Relaxed structures: Hf5Tl2N3

In Hf5Tl2N3, every Tl atom was replaced by Sc or Ga. Each began in the structure of Hf5Tl2N3, and the atoms and the lattice relaxed within its symmetry.

Hf5Sc2N3 (R-3m), relaxed in PBEsol (VASP):
{"group": "R-3m", "cell": {"a": 3.186, "c": 54.367}, "sites": [["Hf", "3a", 0, 0, 0], ["Hf", "6c", 0, 0, 0.1899], ["Hf", "6c", 0, 0, 0.2856], ["N", "3b", 0, 0, 0.5], ["N", "6c", 0, 0, 0.3567], ["Sc", "6c", 0, 0, 0.0948]]}

Hf5Ga2N3 (R-3m), relaxed in PBEsol (VASP):
{"group": "R-3m", "cell": {"a": 3.165, "c": 49.429}, "sites": [["Ga", "6c", 0, 0, 0.0966], ["Hf", "3a", 0, 0, 0], ["Hf", "6c", 0, 0, 0.192], ["Hf", "6c", 0, 0, 0.281], ["N", "3b", 0, 0, 0.5], ["N", "6c", 0, 0, 0.3594]]}

Hf5Sc2N3 (R-3m), held on the lattice of Hf5Tl2N3, relaxed in r2SCAN (VASP):
{"group": "R-3m", "cell": {"a": 3.222, "c": 52.516}, "sites": [["Hf", "3a", 0, 0, 0], ["Hf", "6c", 0, 0, 0.1902], ["Hf", "6c", 0, 0, 0.2848], ["N", "3b", 0, 0, 0.5], ["N", "6c", 0, 0, 0.3567], ["Sc", "6c", 0, 0, 0.0951]]}

Hf5Sc2N3 (R-3m), held on the lattice of Hf5Tl2N3, relaxed in PBEsol (VASP):
{"group": "R-3m", "cell": {"a": 3.209, "c": 52.022}, "sites": [["Hf", "3a", 0, 0, 0], ["Hf", "6c", 0, 0, 0.1903], ["Hf", "6c", 0, 0, 0.285], ["N", "3b", 0, 0, 0.5], ["N", "6c", 0, 0, 0.3572], ["Sc", "6c", 0, 0, 0.0951]]}
